Relaxed structures from a DFT study of anatase TiO2 with 2 In for Ti and 1 W for Ti in 8 formula units; lowest arrangement found, stress-free

They can include metastable forms, forms that only their symmetry keeps from distorting, and reference structures, such as a clean host or a free molecule. Many lattices were held, and may come from another functional. Learned potentials proposed many of the starting structures, and made any amorphous part.

A crystal, started in the anatase structure (2 In, 16 O, 5 Ti and 1 W atoms), relaxed in PBEsol with the lattice free:
24
Lattice="3.8502 3.8336 -0.0273 3.8533 -3.8371 -0.0105 0.0486 0.019 -10.0035" pbc="T T T"
O 3.934 -1.92 -9.725
O 3.917 1.918 -9.621
O 3.909 0.111 -8.11
O 3.899 3.73 -8.114
In 3.868 -1.914 -7.555
W 3.897 1.921 -7.605
O 2.091 1.923 -7.135
O 5.682 1.933 -7.081
O 3.952 1.905 -5.599
O 3.728 -1.924 -5.443
Ti 1.965 -1.916 -4.878
In 5.783 -1.923 -4.939
O 1.87 -0.1 -4.377
O 5.727 0.087 -4.397
O 1.975 -1.915 -2.82
O 1.949 1.91 -2.737
Ti 5.788 0.11 -2.473
Ti 1.937 0.098 -2.441
O 3.871 0.015 -2.05
O 3.86 3.82 -2.058
O 5.795 0.006 -0.463
O 1.942 -0.03 -0.448
Ti 3.916 -0.079 -0.162
Ti 0.057 -0.004 -0.142

A crystal, started in the anatase structure (2 In, 16 O, 5 Ti and 1 W atoms), relaxed in r2SCAN+rVV10 with the lattice free:
24
Lattice="3.8456 3.8349 -0.0315 3.8498 -3.8393 0 0.0406 0.0383 -9.9663" pbc="T T T"
O 3.916 -1.896 -9.684
O 3.893 1.943 -9.59
O 3.978 0.139 -8.062
O 3.821 3.76 -8.075
W 3.9 1.95 -7.575
In 3.871 -1.885 -7.517
O 2.09 1.892 -7.116
O 5.682 2.056 -7.083
O 3.955 1.893 -5.573
O 3.728 -1.937 -5.407
In 1.933 1.909 -4.916
Ti 1.969 -1.913 -4.846
O 1.873 -0.095 -4.364
O 5.726 0.08 -4.395
O 1.967 -1.919 -2.807
O 1.94 1.912 -2.725
Ti 5.775 0.09 -2.468
Ti 1.927 0.091 -2.431
O 3.852 3.818 -2.058
O 3.86 0.014 -2.044
O 5.784 0.013 -0.462
O 1.935 -0.028 -0.429
Ti 3.885 -0.077 -0.151
Ti 0.023 -0.001 -0.133

A crystal, started in the anatase structure (2 In, 16 O, 5 Ti and 1 W atoms), relaxed in LDA with the lattice free:
24
Lattice="3.8171 3.7949 -0.0269 3.82 -3.798 -0.0042 0.0398 0.0265 -9.9372" pbc="T T T"
O 3.883 -1.886 -9.656
O 3.869 1.911 -9.559
O 3.925 0.119 -8.056
O 3.825 3.713 -8.066
In 3.837 -1.878 -7.496
W 3.866 1.917 -7.549
O 2.069 1.882 -7.085
O 5.64 1.984 -7.022
O 3.916 1.88 -5.558
O 3.698 -1.912 -5.399
In 1.912 1.891 -4.894
Ti 1.948 -1.896 -4.839
O 5.669 0.083 -4.37
O 1.846 -0.095 -4.345
O 1.961 -1.896 -2.803
O 1.934 1.895 -2.717
Ti 5.736 0.071 -2.451
Ti 1.918 0.064 -2.422
O 3.834 0.013 -2.039
O 3.828 3.779 -2.049
O 5.744 0.01 -0.463
O 1.925 -0.026 -0.437
Ti 3.854 -0.063 -0.158
Ti 0.026 0.01 -0.141
